Relaxed point defects in Li2HfMoO6 (R3)

Each is one defect in a periodic cell, named by the atoms that it adds and removes. Nearby atoms may have rearranged, and its site needn't be the most stable one. Unless it was free, the lattice is the bulk crystal's, which may come from another functional.

One O vacancy (Hf8Li16Mo8O47, net moment 2 μB), relaxed in r2SCAN:
79
Lattice="5.1522 8.9239 0 5.1522 -8.9239 0 0 5.9493 -9.2233" pbc="T T T"
Li 2.6 1.497 -9.218
Mo 5.143 11.801 -8.563
Mo 5.142 3.013 -8.505
Mo 2.598 7.418 -8.501
Mo 7.701 7.471 -8.448
O 6.162 -1.69 -7.582
O 6.091 1.688 -7.613
O 3.578 2.805 -7.573
O 0.785 4.409 -7.585
O 5.802 4.432 -7.567
O 3.526 6.126 -7.603
O 6.114 7.262 -7.561
O 3.211 8.861 -7.557
O 6.086 10.602 -7.556
O 3.307 0.026 -7.491
O 8.656 2.803 -7.506
O 8.73 6.25 -7.355
Li 5.212 0.026 -7.093
Li 2.657 4.388 -6.773
Li 7.747 4.517 -6.782
Li 5.144 8.918 -6.727
Hf 5.254 -3.243 -6.348
Hf 2.584 1.446 -6.152
Hf 7.723 1.554 -6.217
Hf 5.144 5.962 -6.127
O 6.498 -0.006 -5.281
O 1.91 3.098 -5.192
O 7.013 3.069 -5.157
O 9.256 4.55 -5.167
O 4.074 4.566 -5.224
O 6.863 5.721 -5.171
O 4.447 7.559 -5.175
O 6.638 9.024 -5.196
O 4.258 10.173 -5.176
O 4.31 1.245 -5.108
O 1.706 5.76 -5.142
Li 7.688 -1.516 -4.615
Li 0.013 2.949 -4.603
Li 5.118 3.078 -4.617
Li 7.46 7.429 -4.47
Mo 7.738 4.437 -3.878
Mo 2.559 4.462 -3.879
Mo 5.105 8.955 -3.873
Mo 5.289 0.172 -3.816
O 3.647 -0.351 -3.187
O 6.144 -4.655 -2.952
O 3.222 -3.019 -2.973
O 6.117 -1.269 -3.011
O 0.624 1.47 -2.965
O 3.551 3.176 -2.987
O 6.142 4.29 -2.953
O 3.232 5.909 -2.961
O 6.1 7.66 -2.983
O 8.705 -0.161 -2.938
O 5.924 1.507 -2.861
O 8.66 3.159 -2.944
Li 5.174 -2.969 -2.163
Li 5.169 5.98 -2.212
Li 2.55 1.559 -2.113
Li 7.777 1.504 -1.988
Hf 5.133 -5.937 -1.5
Hf 2.579 -1.512 -1.544
Hf 7.738 -1.494 -1.5
Hf 5.158 3.037 -1.486
O 6.687 6.012 -0.654
O 4.46 -4.319 -0.59
O 6.646 -2.884 -0.605
O 4.32 -1.682 -0.586
O 1.925 0.138 -0.649
O 4.1 1.585 -0.607
O 1.722 2.754 -0.571
O 4.346 4.582 -0.593
O 4.323 7.227 -0.556
O 7.07 0.091 -0.549
O 9.243 1.592 -0.549
O 6.875 2.819 -0.545
Li 5.174 8.934 -0.103
Li 7.647 -4.448 -0.002
Li 5.182 0.028 -0.004
